Relaxed structures: Cmc21 Bi2SiO5(100) on F-43m ZnSe(110)

3 cells of Bi2SiO5(100) on 4 of ZnSe(110), with [010] along [001]; the film is strained by +3.2% and +0.2% in the plane and −1.4% along its normal. The learned potential PET-MAD placed the film on the substrate, for up to three pairs of terminations. DFT then relaxed up to 6 Å on each side of the interface, with the rest of the substrate held and the rest of the film rigid, and the same atoms of each slab alone.

The interface (36 Bi, 90 O, 40 Se, 18 Si and 40 Zn atoms), relaxed in r2SCAN+rVV10:
224
Lattice="0 5.6447 0 -15.9657 0 0 0 0 56" pbc="T T F"
Se -11.977 4.357 7.054
Se -7.986 4.357 7.054
Se -3.995 4.357 7.054
Se -0.003 4.357 7.054
Zn -13.975 3.236 7.687
Zn -9.983 3.236 7.687
Zn -5.992 3.236 7.687
Zn -2 3.236 7.687
Zn -11.973 5.633 9.123
Zn -7.982 5.633 9.123
Zn -3.991 5.633 9.123
Zn 0.001 5.633 9.123
Se -13.971 1.408 9.224
Se -9.979 1.408 9.224
Se -5.988 1.408 9.224
Se -1.996 1.408 9.224
Zn -13.969 2.833 11.223
Zn -9.977 2.833 11.223
Zn -5.986 2.833 11.223
Zn -1.994 2.833 11.223
Se -11.974 4.252 11.179
Se -7.982 4.252 11.179
Se -3.991 4.252 11.179
Se 0 4.252 11.179
Zn -11.974 0 13.193
Zn -7.983 0 13.193
Zn -3.991 0 13.193
Zn 0 0 13.193
Se -13.97 1.411 13.193
Se -9.979 1.411 13.193
Se -5.987 1.411 13.193
Se -1.996 1.411 13.193
Zn -13.97 2.822 15.188
Zn -9.979 2.822 15.188
Zn -5.987 2.822 15.188
Zn -1.996 2.822 15.188
Se -11.974 4.234 15.188
Se -7.983 4.234 15.188
Se -3.991 4.234 15.188
Se 0 4.234 15.188
Zn -11.974 0 17.184
Zn -7.983 0 17.184
Zn -3.991 0 17.184
Zn 0 0 17.184
Se -13.97 1.411 17.184
Se -9.979 1.411 17.184
Se -5.987 1.411 17.184
Se -1.996 1.411 17.184
Zn -13.97 2.822 19.18
Zn -9.979 2.822 19.18
Zn -5.987 2.822 19.18
Zn -1.996 2.822 19.18
Se -11.974 4.234 19.18
Se -7.983 4.234 19.18
Se -3.991 4.234 19.18
Se 0 4.234 19.18
Zn -15.945 0.018 21.144
Zn -3.991 0.015 21.148
Zn -8.024 0.054 21.13
Se -13.93 1.384 21.186
Se -5.99 1.422 21.166
Se -1.996 1.404 21.164
Se -9.999 1.464 21.227
Zn -11.938 5.609 21.214
Se -15.926 4.067 23
Zn -6.021 2.925 23.087
Se -8.019 4.308 23.115
Zn -13.881 2.74 23.227
Zn -2.016 2.775 23.191
Se -3.971 4.26 23.152
Zn -9.988 2.842 23.295
Se -11.974 4.254 23.264
Zn -15.761 5.503 24.853
Zn -4.329 0.09 25.024
Zn -7.911 0.18 24.982
Se -1.913 1.146 25.044
Se -6.044 1.745 25.174
Se -14.014 1.474 25.318
Se -9.983 1.546 25.368
Zn -11.746 5.482 25.4
O -15.741 4.489 26.562
O -7.603 4.68 26.594
O -12.923 4.44 26.686
O -10.341 4.531 26.703
O -4.667 4.851 26.721
Bi -0.505 2.552 27.039
O -2.326 3.48 27.038
Bi -6.066 3.658 27.638
Bi -11.56 3.344 27.84
Bi -2.908 5.162 28.001
Bi -14.384 5.304 27.955
Bi -8.955 5.473 27.983
O -14.217 3.373 28.919
O -9.11 3.491 28.97
O -6.594 5.369 29.044
O -11.669 5.252 29.125
O -0.795 5.362 29.13
O -3.917 3.743 29.283
O -4.904 1.496 30.198
O -2.252 1.733 30.163
Si -6.329 0.663 30.325
O -10.232 1.525 30.309
O -12.895 1.652 30.344
O -7.565 1.788 30.319
Si -8.979 2.632 30.338
Si -11.609 0.597 30.396
Si -0.943 0.712 30.385
O -15.553 1.645 30.42
Si -14.235 2.624 30.355
Si -3.662 2.587 30.383
O -14.297 3.529 31.68
O -9.091 3.466 31.709
O -11.68 5.52 31.831
O -6.382 5.551 31.752
O -1.113 5.609 31.805
O -3.681 3.22 31.867
Bi -13.953 0.054 32.824
Bi -8.631 0.054 32.824
Bi -3.309 0.054 32.824
Bi -11.293 3.26 32.828
Bi -5.971 3.26 32.828
Bi -0.649 3.26 32.828
O -12.775 1.582 34.078
O -7.454 1.582 34.078
O -2.132 1.582 34.078
O -15.437 1.739 34.082
O -10.115 1.739 34.082
O -4.793 1.739 34.082
O -12.775 4.406 34.109
O -7.453 4.406 34.109
O -2.131 4.406 34.109
O -15.437 4.558 34.109
O -10.115 4.558 34.109
O -4.793 4.558 34.109
Bi -11.293 0.439 35.36
Bi -5.971 0.439 35.36
Bi -0.649 0.439 35.36
Bi -13.953 2.878 35.362
Bi -8.631 2.878 35.362
Bi -3.309 2.878 35.362
O -14.389 0.656 36.45
O -9.067 0.656 36.45
O -3.745 0.656 36.45
O -11.727 2.663 36.449
O -6.405 2.663 36.449
O -1.084 2.663 36.449
Si -11.619 3.494 37.824
Si -6.297 3.494 37.824
Si -0.975 3.494 37.824
O -15.517 4.349 37.828
O -10.195 4.349 37.828
O -4.873 4.349 37.828
O -12.855 4.615 37.826
O -7.533 4.615 37.826
O -2.211 4.615 37.826
Si -14.279 5.469 37.824
Si -8.957 5.469 37.824
Si -3.636 5.469 37.824
O -14.39 0.661 39.196
O -9.068 0.661 39.196
O -3.746 0.661 39.196
O -11.731 2.658 39.196
O -6.409 2.658 39.196
O -1.087 2.658 39.196
Bi -11.293 0.437 40.289
Bi -5.971 0.437 40.289
Bi -0.649 0.437 40.289
Bi -13.953 2.876 40.285
Bi -8.631 2.876 40.285
Bi -3.309 2.876 40.285
O -12.775 4.404 41.54
O -7.454 4.404 41.54
O -2.132 4.404 41.54
O -15.437 4.561 41.543
O -10.115 4.561 41.543
O -4.793 4.561 41.543
O -12.775 1.584 41.571
O -7.453 1.584 41.571
O -2.131 1.584 41.571
O -15.437 1.735 41.57
O -10.115 1.735 41.57
O -4.793 1.735 41.57
Bi -13.953 0.056 42.824
Bi -8.631 0.056 42.824
Bi -3.309 0.056 42.824
Bi -11.293 3.261 42.822
Bi -5.971 3.261 42.822
Bi -0.649 3.261 42.822
O -11.704 0.01 43.849
O -6.382 0.01 43.849
O -1.06 0.01 43.849
O -14.363 3.313 43.847
O -9.041 3.313 43.847
O -3.719 3.313 43.847
Si -11.63 0.675 45.315
Si -6.309 0.675 45.315
Si -0.987 0.675 45.315
Si -14.29 2.649 45.314
Si -8.968 2.649 45.314
Si -3.646 2.649 45.314
O -15.536 1.539 45.475
O -10.214 1.539 45.475
O -4.893 1.539 45.475
O -12.875 1.787 45.477
O -7.553 1.787 45.477
O -2.231 1.787 45.477
O -14.448 3.742 46.492
O -9.126 3.742 46.492
O -3.804 3.742 46.492
O -11.787 5.23 46.497
O -6.466 5.23 46.497
O -1.144 5.23 46.497
Bi -13.993 5.462 47.849
Bi -8.671 5.462 47.849
Bi -3.349 5.462 47.849
Bi -11.329 3.507 47.855
Bi -6.008 3.507 47.855
Bi -0.686 3.507 47.855
O -13.002 4.047 48.917
O -7.68 4.047 48.917
O -2.358 4.047 48.917
O -15.66 4.921 48.923
O -10.338 4.921 48.923
O -5.016 4.921 48.923

The strained slab of Cmc21 Bi2SiO5(100) alone (36 Bi, 90 O and 18 Si atoms), relaxed in r2SCAN+rVV10:
144
Lattice="0 5.6447 0 -15.9657 0 0 0 0 35.84" pbc="T T F"
Bi -15.582 2.78 6.849
O -4.353 4.242 6.765
O -7.372 4.267 6.781
O -15.849 4.808 6.768
O -10.338 4.817 6.829
O -13.294 4.174 7.005
O -1.585 2.702 7.37
Bi -2.497 4.596 7.734
Bi -11.508 3.609 7.945
Bi -8.629 5.4 7.889
Bi -5.817 3.559 7.983
Bi -14.494 5.369 8.309
O -14.733 3.27 9.036
O -9.089 3.672 9.198
O -6.304 5.389 9.156
O -11.961 5.28 9.292
O -0.679 5.403 9.312
O -3.559 3.688 9.386
O -10.252 1.547 10.242
O -7.583 1.734 10.327
O -4.907 1.645 10.424
O -12.906 1.815 10.37
Si -8.975 2.626 10.427
Si -11.654 0.701 10.478
Si -6.268 0.704 10.454
O -2.228 1.651 10.51
Si -14.342 2.617 10.496
Si -0.935 0.641 10.617
Si -3.564 2.611 10.582
O -15.513 1.525 10.819
O -14.319 3.652 11.711
O -11.665 0.03 11.939
O -9.081 3.323 11.88
O -6.391 5.585 11.875
O -3.673 3.335 12.021
O -1.128 5.457 11.985
Bi -13.938 0.065 12.976
Bi -8.616 0.065 12.976
Bi -3.294 0.065 12.976
Bi -11.278 3.272 12.98
Bi -5.956 3.272 12.98
Bi -0.634 3.272 12.98
O -12.761 1.593 14.23
O -7.439 1.593 14.23
O -2.117 1.593 14.23
O -15.422 1.751 14.234
O -10.101 1.751 14.234
O -4.779 1.751 14.234
O -12.76 4.418 14.261
O -7.438 4.418 14.261
O -2.117 4.418 14.261
O -15.422 4.57 14.261
O -10.1 4.57 14.261
O -4.778 4.57 14.261
Bi -11.278 0.45 15.512
Bi -5.956 0.45 15.512
Bi -0.634 0.45 15.512
Bi -13.939 2.89 15.514
Bi -8.617 2.89 15.514
Bi -3.295 2.89 15.514
O -14.374 0.668 16.602
O -9.052 0.668 16.602
O -3.73 0.668 16.602
O -11.713 2.674 16.601
O -6.391 2.674 16.601
O -1.069 2.674 16.601
Si -11.604 3.506 17.976
Si -6.282 3.506 17.976
Si -0.961 3.506 17.976
O -15.502 4.361 17.98
O -10.18 4.361 17.98
O -4.858 4.361 17.98
O -12.841 4.626 17.978
O -7.519 4.626 17.978
O -2.197 4.626 17.978
Si -14.265 5.481 17.976
Si -8.943 5.481 17.976
Si -3.621 5.481 17.976
O -14.375 0.672 19.348
O -9.053 0.672 19.348
O -3.732 0.672 19.348
O -11.717 2.67 19.348
O -6.395 2.67 19.348
O -1.073 2.67 19.348
Bi -11.278 0.449 20.441
Bi -5.956 0.449 20.441
Bi -0.634 0.449 20.441
Bi -13.938 2.888 20.437
Bi -8.616 2.888 20.437
Bi -3.294 2.888 20.437
O -12.76 1.595 21.723
O -7.438 1.595 21.723
O -2.117 1.595 21.723
O -15.422 1.747 21.722
O -10.1 1.747 21.722
O -4.778 1.747 21.722
O -12.761 4.416 21.692
O -7.439 4.416 21.692
O -2.117 4.416 21.692
O -15.422 4.573 21.695
O -10.101 4.573 21.695
O -4.779 4.573 21.695
Bi -13.939 0.067 22.976
Bi -8.617 0.067 22.976
Bi -3.295 0.067 22.976
Bi -11.278 3.273 22.974
Bi -5.956 3.273 22.974
Bi -0.634 3.273 22.974
O -11.69 0.022 24
O -6.368 0.022 24
O -1.046 0.022 24
O -14.349 3.325 23.999
O -9.027 3.325 23.999
O -3.705 3.325 23.999
Si -11.616 0.687 25.467
Si -6.294 0.687 25.467
Si -0.972 0.687 25.467
Si -14.276 2.661 25.465
Si -8.954 2.661 25.465
Si -3.632 2.661 25.465
O -15.522 1.55 25.627
O -10.2 1.55 25.627
O -4.878 1.55 25.627
O -12.86 1.799 25.629
O -7.538 1.799 25.629
O -2.216 1.799 25.629
O -14.433 3.754 26.644
O -9.111 3.754 26.644
O -3.789 3.754 26.644
O -11.773 5.241 26.649
O -6.451 5.241 26.649
O -1.129 5.241 26.649
Bi -11.315 3.519 28.007
Bi -5.993 3.519 28.007
Bi -0.671 3.519 28.007
Bi -13.978 5.474 28.001
Bi -8.656 5.474 28.001
Bi -3.334 5.474 28.001
O -12.987 4.058 29.069
O -7.665 4.058 29.069
O -2.344 4.058 29.069
O -15.645 4.933 29.075
O -10.323 4.933 29.075
O -5.002 4.933 29.075
